Relaxed point defects in Bi2Mg4O9 (P-3c1)

Each is one defect in a periodic cell, named by the atoms that it adds and removes. Nearby atoms may have rearranged, and its site needn't be the most stable one. Unless it was free, the lattice is the bulk crystal's, which may come from another functional.

One interstitial Ni atom (Bi16Mg32NiO72, charge +2, atomic moments summing to 1.9 μB), loosely relaxed in r2SCAN:
121
Lattice="10.5745 0 0 5.2872 9.1578 0 0 0 14.2295" pbc="T T T"
Mg 10.574 3.034 0.219
Mg 7.913 7.626 0.219
Mg 13.22 7.633 0.219
O 3.388 0.14 1.191
O 8.655 0.151 1.19
O 1.09 1.571 1.19
O 6.246 1.663 1.244
O 3.603 2.902 1.243
O 8.747 2.858 1.191
O 5.998 4.571 1.244
O 11.278 4.703 1.204
O 3.714 6.139 1.192
O 9.006 6.182 1.205
O 6.102 7.414 1.189
O 11.424 7.41 1.204
Bi 7.978 4.594 1.987
Bi 13.168 4.605 1.984
Bi 10.563 9.094 1.985
Bi 5.282 9.15 1.987
Ni 5.281 3.046 2.398
Mg 2.615 1.5 2.678
Mg 7.955 1.509 2.678
Mg 5.276 6.128 2.678
Mg 10.569 6.098 2.691
O 9.79 1.355 3.548
O 4.535 1.474 3.506
O 1.865 3.219 3.549
O 7.016 3.183 3.507
O 4.294 4.478 3.507
O 7.141 5.919 3.547
O 15.067 7.794 3.548
O 6.852 9.145 3.547
O 12.129 9.156 3.548
O 9.483 4.549 3.556
O 12.454 5.93 3.557
O 9.772 7.814 3.556
Mg 10.563 3.028 4.454
Mg 7.913 7.637 4.453
Mg 13.231 7.628 4.454
Mg 5.282 3.045 4.805
Bi 7.931 4.6 5.13
Bi 13.184 4.562 5.134
Bi 5.282 9.15 5.122
Bi 10.592 9.13 5.131
O 11.397 1.71 5.912
O 8.963 2.988 5.891
O 11.289 4.431 5.907
O 8.767 6.306 5.905
O 14.064 6.261 5.891
O 6.356 7.574 5.913
O 11.651 7.554 5.906
O 8.68 9.042 5.891
O 13.955 9.007 5.913
O 6.095 1.669 6.007
O 3.684 3.027 6.007
O 6.065 4.437 6.008
Mg 2.625 1.518 6.905
Mg 7.933 1.508 6.905
Mg 5.288 6.11 6.905
Mg 10.569 6.098 6.886
Mg 10.562 3.04 7.356
Mg 7.924 7.631 7.356
Mg 13.218 7.621 7.356
Mg 5.281 3.045 7.503
O 1.883 0.13 8.293
O 7.182 0.118 8.3
O 4.203 1.556 8.326
O 9.505 1.561 8.293
O 1.795 2.863 8.3
O 7.111 2.857 8.326
O 4.53 4.725 8.326
O 9.817 4.713 8.281
O 12.145 6.14 8.281
O 6.866 6.156 8.3
O 4.454 7.445 8.293
O 9.744 7.442 8.281
Bi 7.932 4.586 9.105
Bi 13.197 4.571 9.108
Bi 10.576 9.138 9.106
Bi 15.855 9.15 9.113
Mg 2.634 1.508 9.781
Mg 7.936 1.522 9.781
Mg 5.273 6.106 9.781
Mg 10.568 6.098 9.774
O 6.073 1.343 10.653
O 0.785 1.356 10.674
O 3.411 3.21 10.653
O 8.725 3.219 10.663
O 6.36 4.583 10.653
O 11.626 4.57 10.672
O 8.716 5.944 10.672
O 13.983 5.943 10.662
O 6.065 7.784 10.675
O 11.361 7.779 10.672
O 8.996 9.133 10.663
O 14.28 9.155 10.675
Mg 5.282 3.046 11.434
Mg 10.572 3.042 11.56
Mg 7.92 7.622 11.561
Mg 13.212 7.629 11.561
Bi 7.938 4.57 12.205
Bi 13.206 4.584 12.2
Bi 10.561 9.139 12.203
Bi 15.856 9.151 12.214
O 4.415 1.696 12.977
O 9.763 1.704 13.046
O 6.882 2.969 12.976
O 4.546 4.47 12.977
O 14.776 7.598 13.046
O 7.166 8.993 13.046
O 12.182 3.023 13.086
O 9.814 4.429 13.056
O 7.098 6.237 13.088
O 12.392 6.279 13.057
O 9.499 7.587 13.056
O 12.425 9.033 13.086
Mg 2.637 1.488 13.96
Mg 7.954 1.534 13.961
Mg 5.255 6.115 13.96
Mg 10.569 6.099 13.969
Mg 5.282 3.046 14.159

One interstitial Ni atom (Bi16Mg32NiO72, charge +4), loosely relaxed in r2SCAN:
121
Lattice="10.5745 0 0 5.2872 9.1578 0 0 0 14.2295" pbc="T T T"
Mg 10.603 3.04 0.211
Mg 7.918 7.618 0.212
Mg 13.225 7.654 0.212
O 3.391 0.153 1.201
O 8.655 0.174 1.191
O 1.125 1.582 1.191
O 8.758 2.852 1.201
O 11.281 4.709 1.238
O 3.737 6.148 1.201
O 9.025 6.196 1.238
O 6.108 7.401 1.189
O 11.441 7.405 1.239
O 6.167 1.757 1.298
O 3.736 2.943 1.3
O 5.98 4.455 1.299
Bi 8.016 4.59 1.99
Bi 13.177 4.638 1.99
Bi 10.554 9.085 1.989
Bi 5.296 9.156 1.985
Ni 5.295 3.051 2.369
Mg 2.608 1.514 2.676
Mg 7.971 1.492 2.676
Mg 5.307 6.148 2.675
Mg 10.582 6.103 2.723
O 4.567 1.642 3.397
O 6.88 3.124 3.396
O 4.44 4.386 3.398
O 1.578 0.002 3.539
O 9.795 1.357 3.539
O 4.513 7.795 3.538
O 6.819 0.012 3.55
O 1.9 3.251 3.55
O 9.466 4.53 3.578
O 7.165 5.891 3.551
O 12.504 5.924 3.577
O 9.777 7.858 3.577
Mg 10.556 3.012 4.451
Mg 13.273 7.628 4.45
Mg 7.917 7.673 4.45
Mg 5.296 3.051 4.821
Bi 5.295 9.156 5.117
Bi 13.132 4.556 5.2
Bi 7.968 4.67 5.201
Bi 10.646 9.084 5.199
O 11.403 1.727 5.9
O 8.937 2.985 5.854
O 11.233 4.437 5.904
O 14.106 6.239 5.854
O 8.814 6.375 5.903
O 11.7 7.502 5.904
O 6.382 7.583 5.901
O 13.962 9.003 5.9
O 8.703 9.088 5.854
O 6.106 1.669 5.997
O 3.694 3.04 5.995
O 6.086 4.444 5.996
Mg 2.635 1.532 6.914
Mg 7.943 1.508 6.915
Mg 5.309 6.117 6.914
Mg 10.583 6.106 6.933
Mg 10.568 3.041 7.379
Mg 7.935 7.649 7.379
Mg 13.243 7.624 7.379
Mg 5.294 3.052 7.534
O 1.894 0.145 8.28
O 7.183 0.121 8.283
O 4.215 1.56 8.321
O 9.514 1.563 8.282
O 1.812 2.884 8.282
O 7.127 2.864 8.321
O 4.541 4.735 8.32
O 9.816 4.718 8.275
O 12.166 6.136 8.278
O 6.89 6.153 8.282
O 4.476 7.452 8.281
O 9.763 7.463 8.276
Bi 0.007 0.001 9.107
Bi 7.941 4.589 9.12
Bi 13.214 4.576 9.12
Bi 10.591 9.15 9.121
Mg 2.647 1.513 9.777
Mg 7.95 1.528 9.778
Mg 5.287 6.115 9.776
Mg 10.582 6.105 9.793
O 9.002 0.005 10.668
O 6.09 1.347 10.655
O 0.801 1.365 10.668
O 3.419 3.215 10.655
O 8.742 3.223 10.662
O 6.373 4.595 10.654
O 11.641 4.577 10.684
O 8.728 5.952 10.683
O 13.998 5.953 10.663
O 6.079 7.788 10.667
O 11.375 7.786 10.684
O 9.006 9.139 10.663
Mg 5.294 3.052 11.4
Mg 10.587 3.05 11.553
Mg 7.934 7.628 11.552
Mg 13.224 7.637 11.554
Bi 0.008 0 12.189
Bi 7.958 4.57 12.199
Bi 13.223 4.601 12.2
Bi 10.564 9.143 12.2
O 4.412 1.698 12.974
O 9.812 1.714 13.043
O 6.908 2.965 12.974
O 4.563 4.492 12.973
O 14.768 7.633 13.042
O 7.166 8.966 13.042
O 12.238 3.053 13.144
O 9.827 4.429 13.073
O 7.11 6.197 13.143
O 12.409 6.288 13.074
O 9.507 7.595 13.074
O 12.398 9.064 13.144
Mg 2.635 1.447 13.905
Mg 8.015 1.55 13.906
Mg 5.235 6.159 13.905
Mg 10.582 6.104 13.956
Mg 5.295 3.052 14.093

One interstitial Ni atom (Bi16Mg32NiO72, charge +1, atomic moments summing to 2.8 μB), loosely relaxed in r2SCAN:
121
Lattice="10.5745 0 0 5.2872 9.1578 0 0 0 14.2295" pbc="T T T"
Mg 10.569 3.033 0.223
Mg 7.914 7.629 0.223
Mg 13.223 7.63 0.223
O 3.371 0.139 1.187
O 8.647 0.146 1.188
O 1.09 1.58 1.188
O 6.254 1.674 1.235
O 8.754 2.843 1.187
O 3.609 2.889 1.237
O 5.983 4.572 1.236
O 11.255 4.698 1.198
O 3.722 6.152 1.185
O 9.015 6.202 1.196
O 6.108 7.409 1.187
O 11.438 7.392 1.198
Bi 7.982 4.599 1.97
Bi 13.161 4.606 1.975
Bi 10.565 9.09 1.972
Bi 5.282 9.15 1.99
Ni 5.283 3.047 2.399
Mg 2.619 1.502 2.679
Mg 7.95 1.512 2.678
Mg 5.276 6.123 2.678
Mg 10.569 6.098 2.689
O 4.536 1.477 3.512
O 7.015 3.184 3.512
O 4.296 4.476 3.512
O 9.786 1.357 3.553
O 1.86 3.214 3.553
O 9.484 4.552 3.56
O 7.138 5.924 3.553
O 12.451 5.931 3.56
O 9.773 7.812 3.559
O 15.067 7.791 3.552
O 6.854 9.147 3.552
O 12.133 9.156 3.552
Mg 10.562 3.032 4.456
Mg 7.916 7.637 4.455
Mg 13.228 7.626 4.455
Mg 5.281 3.045 4.806
Bi 7.929 4.601 5.133
Bi 13.187 4.56 5.134
Bi 10.592 9.133 5.132
Bi 15.856 9.149 5.116
O 11.397 1.71 5.919
O 8.966 2.985 5.903
O 11.282 4.431 5.915
O 8.767 6.313 5.915
O 14.067 6.27 5.9
O 6.355 7.574 5.922
O 11.654 7.551 5.918
O 8.672 9.042 5.9
O 13.953 9.009 5.919
O 6.1 1.677 6.017
O 3.688 3.02 6.019
O 6.057 4.436 6.017
Mg 2.625 1.517 6.9
Mg 7.933 1.509 6.9
Mg 5.286 6.109 6.9
Mg 10.569 6.098 6.88
Mg 10.561 3.042 7.348
Mg 7.925 7.633 7.349
Mg 13.219 7.619 7.349
Mg 5.281 3.045 7.492
O 1.887 0.129 8.298
O 7.19 0.117 8.305
O 4.203 1.558 8.33
O 9.505 1.563 8.296
O 1.791 2.858 8.304
O 7.108 2.854 8.331
O 4.533 4.723 8.332
O 9.82 4.712 8.288
O 12.144 6.142 8.286
O 6.865 6.161 8.303
O 4.453 7.443 8.297
O 9.742 7.439 8.287
Bi 7.93 4.586 9.106
Bi 13.196 4.569 9.103
Bi 10.579 9.138 9.105
Bi 15.856 9.15 9.111
Mg 2.635 1.507 9.78
Mg 7.937 1.522 9.78
Mg 5.272 6.106 9.78
Mg 10.569 6.098 9.773
O 6.075 1.345 10.65
O 3.412 3.209 10.65
O 0.785 1.356 10.672
O 8.727 3.218 10.659
O 6.358 4.583 10.651
O 11.625 4.569 10.669
O 8.716 5.947 10.669
O 13.983 5.943 10.659
O 6.066 7.783 10.672
O 11.364 7.778 10.668
O 8.996 9.133 10.659
O 14.28 9.154 10.673
Mg 5.281 3.046 11.434
Mg 10.572 3.042 11.561
Mg 7.921 7.623 11.56
Mg 13.213 7.628 11.561
Bi 7.937 4.57 12.198
Bi 13.206 4.583 12.197
Bi 10.562 9.141 12.198
Bi 15.856 9.15 12.213
O 4.414 1.701 12.971
O 9.759 1.705 13.041
O 6.879 2.967 12.973
O 9.815 4.43 13.049
O 4.549 4.469 12.972
O 12.39 6.279 13.049
O 9.5 7.585 13.049
O 14.778 7.593 13.042
O 7.169 8.996 13.041
O 12.18 3.021 13.082
O 7.096 6.242 13.079
O 12.43 9.033 13.08
Mg 2.639 1.49 13.972
Mg 7.95 1.535 13.974
Mg 5.256 6.111 13.972
Mg 10.569 6.098 13.979
Mg 5.281 3.045 14.165

One interstitial Ni atom (Bi16Mg32NiO72, charge +3, atomic moments summing to 1 μB), loosely relaxed in r2SCAN:
121
Lattice="10.5745 0 0 5.2872 9.1578 0 0 0 14.2295" pbc="T T T"
Mg 10.588 3.032 0.218
Mg 7.911 7.614 0.216
Mg 13.217 7.636 0.213
O 3.378 0.141 1.193
O 8.661 0.154 1.18
O 1.117 1.579 1.193
O 6.221 1.673 1.242
O 8.75 2.852 1.193
O 11.281 4.697 1.227
O 3.717 6.142 1.198
O 9.012 6.181 1.22
O 6.103 7.402 1.199
O 11.425 7.401 1.216
O 3.732 2.921 1.336
O 5.977 4.526 1.272
Bi 7.98 4.59 1.97
Bi 13.168 4.628 2.006
Bi 10.555 9.089 1.973
Bi 5.29 9.154 1.978
Ni 5.284 3.045 2.391
Mg 2.615 1.496 2.691
Mg 7.948 1.485 2.654
Mg 5.278 6.135 2.688
Mg 10.562 6.099 2.707
O 6.872 3.131 3.393
O 9.782 1.353 3.538
O 4.545 1.521 3.475
O 4.322 4.462 3.491
O 15.068 7.799 3.545
O 6.847 9.15 3.547
O 12.116 9.153 3.543
O 1.871 3.227 3.55
O 9.443 4.522 3.562
O 7.145 5.898 3.556
O 12.456 5.931 3.571
O 9.765 7.83 3.557
Mg 10.553 3.018 4.448
Mg 13.236 7.63 4.456
Mg 7.911 7.661 4.453
Mg 5.267 3.047 4.815
Bi 10.603 9.119 5.149
Bi 15.849 9.151 5.129
Bi 13.161 4.564 5.165
Bi 7.948 4.658 5.178
O 11.386 1.719 5.904
O 8.929 2.986 5.858
O 11.26 4.435 5.9
O 14.07 6.259 5.884
O 8.79 6.351 5.906
O 11.66 7.546 5.906
O 6.361 7.576 5.905
O 13.947 9.009 5.908
O 8.68 9.066 5.875
O 6.092 1.674 6.001
O 3.678 3.033 6.013
O 6.067 4.443 5.996
Mg 2.619 1.524 6.911
Mg 7.924 1.506 6.91
Mg 5.287 6.118 6.911
Mg 10.577 6.108 6.906
Mg 10.561 3.042 7.364
Mg 7.924 7.645 7.367
Mg 13.219 7.624 7.366
Mg 5.278 3.043 7.521
O 1.881 0.137 8.286
O 7.177 0.12 8.296
O 4.2 1.554 8.326
O 9.501 1.565 8.284
O 1.793 2.871 8.295
O 7.111 2.862 8.322
O 4.531 4.729 8.322
O 9.807 4.715 8.269
O 12.148 6.137 8.282
O 6.873 6.153 8.287
O 4.456 7.449 8.288
O 9.744 7.447 8.283
Bi 7.931 4.587 9.11
Bi 13.2 4.57 9.108
Bi 10.576 9.139 9.107
Bi 15.854 9.156 9.1
Mg 2.634 1.508 9.781
Mg 7.935 1.523 9.778
Mg 5.274 6.109 9.777
Mg 10.57 6.096 9.78
O 6.074 1.341 10.653
O 0.786 1.354 10.673
O 3.41 3.21 10.654
O 8.731 3.218 10.66
O 6.363 4.588 10.654
O 11.63 4.567 10.679
O 8.719 5.945 10.676
O 13.986 5.942 10.662
O 6.066 7.785 10.667
O 11.363 7.777 10.674
O 8.996 9.133 10.665
O 14.28 9.156 10.669
Mg 5.284 3.045 11.418
Mg 10.575 3.04 11.559
Mg 7.921 7.621 11.557
Mg 13.212 7.628 11.556
Bi 7.949 4.565 12.201
Bi 13.213 4.587 12.203
Bi 5.278 9.144 12.205
Bi 10.56 9.134 12.201
O 4.407 1.692 12.977
O 9.784 1.703 13.048
O 6.895 2.959 12.97
O 4.552 4.467 12.983
O 14.771 7.599 13.044
O 7.156 8.966 13.043
O 12.219 3.033 13.129
O 9.821 4.423 13.065
O 7.102 6.21 13.113
O 12.397 6.276 13.064
O 9.499 7.585 13.065
O 12.418 9.035 13.096
Mg 2.63 1.442 13.924
Mg 7.975 1.531 13.934
Mg 5.244 6.122 13.945
Mg 10.575 6.097 13.964
Mg 5.299 3.032 14.131
